Relaxed structures: Im-3m Ta(110) on P3121 GeO2(10-10)

11 cells of Ta(110) on 3 of GeO2(10-10), with [1-13] along [0001]; the film is strained by +3.5% and −4.3% in the plane and +0.4% along its normal. The learned potential PET-MAD placed the film on the substrate, for up to three pairs of terminations. DFT then relaxed up to 6 Å on each side of the interface, with the rest of the substrate held and the rest of the film rigid, and the same atoms of each slab alone.

The interface (Ge45O90Ta55), relaxed in r2SCAN+rVV10:
190
Lattice="0 5.6507 0 -14.7825 0 0 0 0 44.8" pbc="T T F"
O -11.342 0.476 7.089
O -6.414 0.476 7.089
O -1.487 0.476 7.089
O -10.791 3.279 7.054
O -5.864 3.279 7.054
O -0.936 3.279 7.054
Ge -10.639 1.817 7.991
Ge -5.712 1.817 7.991
Ge -0.784 1.817 7.991
Ge -11.414 4.616 7.977
Ge -6.486 4.616 7.977
Ge -1.559 4.616 7.977
O -13.918 1.375 8.34
O -8.991 1.375 8.34
O -4.063 1.375 8.34
O -13.062 4.321 8.469
O -8.134 4.321 8.469
O -3.207 4.321 8.469
Ge -13.868 5.577 9.355
Ge -8.94 5.577 9.355
Ge -4.013 5.577 9.355
O -11.322 2.227 9.53
O -6.394 2.227 9.53
O -1.467 2.227 9.53
O -10.561 4.967 9.51
O -5.634 4.967 9.51
O -0.706 4.967 9.51
O -13.166 0.401 10.86
O -8.238 0.401 10.86
O -3.311 0.401 10.86
Ge -12.128 1.804 11.012
Ge -7.2 1.804 11.012
Ge -2.273 1.804 11.012
O -13.075 3.222 11.359
O -8.148 3.222 11.359
O -3.22 3.222 11.359
O -11.023 1.395 12.314
O -6.095 1.395 12.314
O -1.168 1.395 12.314
O -10.414 4.255 12.666
O -5.486 4.255 12.666
O -0.559 4.255 12.666
Ge -13.682 3.767 12.9
Ge -8.755 3.767 12.9
Ge -3.827 3.767 12.9
Ge -11.219 0 13.357
Ge -6.291 0 13.357
Ge -1.364 0 13.357
O -12.877 5.162 13.591
O -7.95 5.162 13.591
O -3.022 5.162 13.591
O -13.487 2.372 13.943
O -8.559 2.372 13.943
O -3.632 2.372 13.943
O -10.592 0.488 14.91
O -5.665 0.488 14.91
O -0.737 0.488 14.91
Ge -14.519 1.884 15.262
Ge -9.591 1.884 15.262
Ge -4.664 1.884 15.262
O -10.592 3.279 15.614
O -5.665 3.279 15.614
O -0.737 3.279 15.614
O -13.487 1.395 16.581
O -8.559 1.395 16.581
O -3.632 1.395 16.581
O -12.877 4.255 16.933
O -7.95 4.255 16.933
O -3.022 4.255 16.933
Ge -11.219 3.767 17.167
Ge -6.291 3.767 17.167
Ge -1.364 3.767 17.167
Ge -13.682 0 17.624
Ge -8.755 0 17.624
Ge -3.827 0 17.624
O -10.414 5.162 17.858
O -5.486 5.162 17.858
O -0.559 5.162 17.858
O -11.023 2.372 18.21
O -6.095 2.372 18.21
O -1.168 2.372 18.21
O -13.056 0.488 19.178
O -8.129 0.488 19.178
O -3.201 0.488 19.178
Ge -12.055 1.884 19.529
Ge -7.128 1.884 19.529
Ge -2.2 1.884 19.529
O -13.056 3.279 19.881
O -8.129 3.279 19.881
O -3.201 3.279 19.881
O -11.023 1.395 20.849
O -6.095 1.395 20.849
O -1.168 1.395 20.849
O -10.414 4.255 21.2
O -5.486 4.255 21.2
O -0.559 4.255 21.2
Ge -13.682 3.767 21.435
Ge -8.755 3.767 21.435
Ge -3.827 3.767 21.435
Ge -1.349 0.007 21.899
Ge -11.221 5.645 21.874
Ge -6.299 5.641 21.874
O -12.884 5.18 22.08
O -7.961 5.179 22.083
O -3.003 5.155 22.123
O -13.53 2.39 22.494
O -8.615 2.39 22.495
O -3.651 2.376 22.483
O -10.564 0.421 23.433
O -5.638 0.399 23.427
O -0.738 0.531 23.469
Ge -9.615 1.846 23.809
Ge -4.675 1.816 23.779
Ge -14.565 1.966 23.828
O -5.819 3.109 24.108
O -0.851 3.335 24.143
O -10.787 3.089 24.213
O -8.556 1.45 25.117
O -8.072 4.33 25.099
O -12.907 4.713 25.057
O -3.761 1.452 25.186
O -13.574 1.755 25.236
O -3.035 4.501 25.409
Ge -6.589 3.56 25.581
Ge -11.421 3.953 25.556
Ge -1.364 4.13 25.59
Ge -8.581 0.024 26.201
Ge -13.39 0.313 26.288
Ge -3.82 0.152 26.431
O -10.446 5.23 26.362
O -0.456 5.492 26.42
O -5.607 4.745 26.569
O -6.576 2.395 26.984
O -11.782 3.114 27.135
O -1.134 3.153 27.108
Ta -6.527 0.377 28.357
Ta -1.166 1.392 28.378
Ta -5.226 3.472 28.425
Ta -14.681 4.487 28.438
Ta -11.94 5.007 28.446
Ta -13.215 1.983 28.498
Ta -10.521 2.366 28.638
Ta -7.917 2.879 28.614
Ta -2.562 3.911 28.648
Ta -9.184 5.446 28.691
Ta -3.775 0.876 28.836
Ta -13.947 0.37 30.797
Ta -11.28 0.851 30.834
Ta -5.894 1.9 30.796
Ta -0.501 2.905 30.8
Ta -12.618 3.46 30.81
Ta -7.236 4.475 30.823
Ta -8.576 1.375 30.895
Ta -3.192 2.47 30.943
Ta -9.926 3.927 30.904
Ta -4.568 4.951 30.894
Ta -1.83 5.503 30.85
Ta -6.569 0.358 33.191
Ta -3.881 0.872 33.191
Ta -1.194 1.386 33.191
Ta -13.289 1.899 33.191
Ta -10.601 2.413 33.191
Ta -7.913 2.927 33.191
Ta -5.225 3.44 33.191
Ta -2.538 3.954 33.191
Ta -14.632 4.468 33.191
Ta -11.945 4.981 33.191
Ta -9.257 5.495 33.191
Ta -13.964 0.358 35.556
Ta -11.277 0.872 35.556
Ta -8.589 1.385 35.556
Ta -5.901 1.899 35.556
Ta -3.213 2.413 35.556
Ta -0.526 2.927 35.556
Ta -12.62 3.44 35.556
Ta -9.933 3.954 35.556
Ta -7.245 4.468 35.556
Ta -4.557 4.981 35.556
Ta -1.87 5.495 35.556
Ta -6.578 0.359 37.767
Ta -3.89 0.872 37.767
Ta -1.202 1.386 37.767
Ta -13.297 1.9 37.767
Ta -10.609 2.413 37.767
Ta -7.922 2.927 37.767
Ta -5.234 3.441 37.767
Ta -2.546 3.955 37.767
Ta -14.641 4.468 37.767
Ta -11.953 4.982 37.767
Ta -9.265 5.496 37.767

The strained slab of Im-3m Ta(110) alone (Ta55), relaxed in r2SCAN+rVV10:
55
Lattice="0 5.6507 0 -14.7825 0 0 0 0 22.4" pbc="T T F"
Ta -6.565 0.364 6.593
Ta -3.877 0.879 6.593
Ta -1.189 1.391 6.593
Ta -13.284 1.906 6.593
Ta -10.596 2.419 6.593
Ta -7.909 2.932 6.593
Ta -5.221 3.447 6.593
Ta -2.534 3.96 6.593
Ta -14.628 4.474 6.593
Ta -11.94 4.988 6.593
Ta -9.252 5.502 6.593
Ta -13.956 0.364 8.853
Ta -11.268 0.878 8.853
Ta -8.58 1.392 8.853
Ta -5.893 1.905 8.853
Ta -3.205 2.419 8.853
Ta -0.517 2.933 8.853
Ta -12.612 3.447 8.853
Ta -9.924 3.96 8.853
Ta -7.236 4.474 8.853
Ta -4.549 4.988 8.853
Ta -1.861 5.501 8.853
Ta -6.566 0.364 11.201
Ta -3.878 0.878 11.201
Ta -1.19 1.392 11.201
Ta -13.285 1.905 11.201
Ta -10.597 2.419 11.201
Ta -7.91 2.933 11.201
Ta -5.222 3.447 11.201
Ta -2.534 3.96 11.201
Ta -14.629 4.474 11.201
Ta -11.941 4.988 11.201
Ta -9.253 5.501 11.201
Ta -13.961 0.364 13.567
Ta -11.273 0.878 13.567
Ta -8.585 1.392 13.567
Ta -5.898 1.905 13.567
Ta -3.21 2.419 13.567
Ta -0.522 2.933 13.567
Ta -12.617 3.447 13.567
Ta -9.929 3.96 13.567
Ta -7.241 4.474 13.567
Ta -4.554 4.988 13.567
Ta -1.866 5.501 13.567
Ta -6.574 0.365 15.778
Ta -3.886 0.878 15.778
Ta -1.199 1.392 15.778
Ta -13.293 1.906 15.778
Ta -10.606 2.42 15.778
Ta -7.918 2.933 15.778
Ta -5.23 3.447 15.778
Ta -2.543 3.961 15.778
Ta -14.637 4.474 15.778
Ta -11.95 4.988 15.778
Ta -9.262 5.502 15.778

The interface (Ge45O90Ta55), relaxed in r2SCAN+rVV10:
190
Lattice="0 5.6507 0 -14.7825 0 0 0 0 44.8" pbc="T T F"
O -13.5 1.756 6.706
O -8.572 1.756 6.706
O -3.645 1.756 6.706
O -12.903 4.441 7.11
O -7.976 4.441 7.11
O -3.048 4.441 7.11
Ge -13.662 0.377 7.587
Ge -8.735 0.377 7.587
Ge -3.807 0.377 7.587
Ge -11.422 4.082 7.847
Ge -6.495 4.082 7.847
Ge -1.567 4.082 7.847
O -10.382 5.41 7.96
O -5.455 5.41 7.96
O -0.527 5.41 7.96
O -10.991 2.586 8.54
O -6.064 2.586 8.54
O -1.136 2.586 8.54
O -12.956 0.457 9.264
O -8.028 0.457 9.264
O -3.101 0.457 9.264
Ge -12.072 1.862 9.758
Ge -7.145 1.862 9.758
Ge -2.217 1.862 9.758
O -13.056 3.269 10.123
O -8.128 3.269 10.123
O -3.201 3.269 10.123
O -11.03 1.383 11.068
O -6.102 1.383 11.068
O -1.175 1.383 11.068
O -10.408 4.265 11.425
O -5.481 4.265 11.425
O -0.553 4.265 11.425
Ge -13.684 3.767 11.673
Ge -8.756 3.767 11.673
Ge -3.828 3.767 11.673
Ge -11.219 0 12.123
Ge -6.291 0 12.123
Ge -1.364 0 12.123
O -12.877 5.162 12.357
O -7.95 5.162 12.357
O -3.022 5.162 12.357
O -13.487 2.372 12.709
O -8.559 2.372 12.709
O -3.632 2.372 12.709
O -10.592 0.488 13.677
O -5.665 0.488 13.677
O -0.737 0.488 13.677
Ge -14.519 1.884 14.028
Ge -9.591 1.884 14.028
Ge -4.664 1.884 14.028
O -10.592 3.279 14.38
O -5.665 3.279 14.38
O -0.737 3.279 14.38
O -13.487 1.395 15.348
O -8.559 1.395 15.348
O -3.632 1.395 15.348
O -12.877 4.255 15.7
O -7.95 4.255 15.7
O -3.022 4.255 15.7
Ge -11.219 3.767 15.934
Ge -6.291 3.767 15.934
Ge -1.364 3.767 15.934
Ge -13.682 0 16.39
Ge -8.755 0 16.39
Ge -3.827 0 16.39
O -10.414 5.162 16.625
O -5.486 5.162 16.625
O -0.559 5.162 16.625
O -11.023 2.372 16.977
O -6.095 2.372 16.977
O -1.168 2.372 16.977
O -13.056 0.488 17.944
O -8.129 0.488 17.944
O -3.201 0.488 17.944
Ge -12.055 1.884 18.296
Ge -7.128 1.884 18.296
Ge -2.2 1.884 18.296
O -13.056 3.279 18.648
O -8.129 3.279 18.648
O -3.201 3.279 18.648
O -11.023 1.395 19.615
O -6.095 1.395 19.615
O -1.168 1.395 19.615
O -10.414 4.255 19.967
O -5.486 4.255 19.967
O -0.559 4.255 19.967
Ge -13.682 3.767 20.201
Ge -8.755 3.767 20.201
Ge -3.827 3.767 20.201
Ge -11.219 0 20.658
Ge -6.291 0 20.658
Ge -1.364 0 20.658
O -12.877 5.162 20.892
O -7.95 5.162 20.892
O -3.022 5.162 20.892
O -13.487 2.372 21.244
O -8.559 2.372 21.244
O -3.632 2.372 21.244
O -10.576 0.478 22.21
O -5.729 0.522 22.215
O -0.761 0.519 22.214
Ge -4.705 1.902 22.521
Ge -9.527 1.825 22.607
Ge -14.523 1.897 22.567
O -5.665 3.344 22.817
O -0.679 3.368 22.847
O -10.491 3.276 22.891
O -3.565 1.343 23.699
O -13.466 1.352 23.856
O -8.54 1.278 23.969
O -12.835 4.204 24.331
Ge -11.172 3.672 24.441
Ge -6.238 3.772 24.412
Ge -1.322 3.823 24.406
O -7.931 4.184 24.428
O -2.994 4.3 24.443
Ge -3.856 0.114 24.894
Ge -13.615 5.646 24.944
O -5.493 5.202 25.095
Ge -8.723 5.59 25.109
O -11.003 2.13 25.236
O -1.098 2.318 25.249
O -10.409 5.06 25.206
O -0.499 5.168 25.191
O -5.928 2.295 25.276
O -3.39 1.013 26.333
O -12.979 0.523 26.537
O -8.35 0.215 26.825
Ge -11.364 1.427 26.821
Ge -1.728 1.722 26.776
Ge -6.008 2.127 27.056
O -13.73 3.795 27.55
O -4.056 4.614 27.634
O -9.568 3.611 27.663
Ta -4.197 0.777 28.522
Ta -7.013 0.329 28.594
Ta -12.409 5.027 28.608
Ta -9.675 5.444 28.558
Ta -13.598 2.102 28.691
Ta -8.084 2.884 28.759
Ta -10.894 2.634 28.93
Ta -5.448 3.708 28.892
Ta -2.724 3.832 28.881
Ta -0.257 4.583 28.887
Ta -1.458 1.402 29.155
Ta -8.993 1.432 31.033
Ta -6.328 1.942 31.042
Ta -7.627 4.527 31.045
Ta -14.319 0.452 31.146
Ta -11.667 0.936 31.057
Ta -3.629 2.437 31.105
Ta -12.983 3.521 31.083
Ta -10.308 4.07 31.149
Ta -4.95 5.081 31.131
Ta -0.889 3.028 31.226
Ta -2.269 5.491 31.198
Ta -6.978 0.426 33.456
Ta -4.29 0.94 33.456
Ta -1.602 1.453 33.456
Ta -13.697 1.967 33.456
Ta -11.009 2.481 33.456
Ta -8.322 2.994 33.456
Ta -5.634 3.508 33.456
Ta -2.946 4.022 33.456
Ta -0.259 4.536 33.456
Ta -12.353 5.049 33.456
Ta -9.665 5.563 33.456
Ta -14.373 0.426 35.822
Ta -11.685 0.94 35.822
Ta -8.998 1.453 35.822
Ta -6.31 1.967 35.822
Ta -3.622 2.481 35.822
Ta -0.934 2.994 35.822
Ta -13.029 3.508 35.822
Ta -10.341 4.022 35.822
Ta -7.654 4.536 35.822
Ta -4.966 5.049 35.822
Ta -2.278 5.563 35.822
Ta -6.986 0.426 38.033
Ta -4.299 0.94 38.033
Ta -1.611 1.454 38.033
Ta -13.706 1.968 38.033
Ta -11.018 2.481 38.033
Ta -8.33 2.995 38.033
Ta -5.643 3.509 38.033
Ta -2.955 4.022 38.033
Ta -0.267 4.536 38.033
Ta -12.362 5.05 38.033
Ta -9.674 5.564 38.033
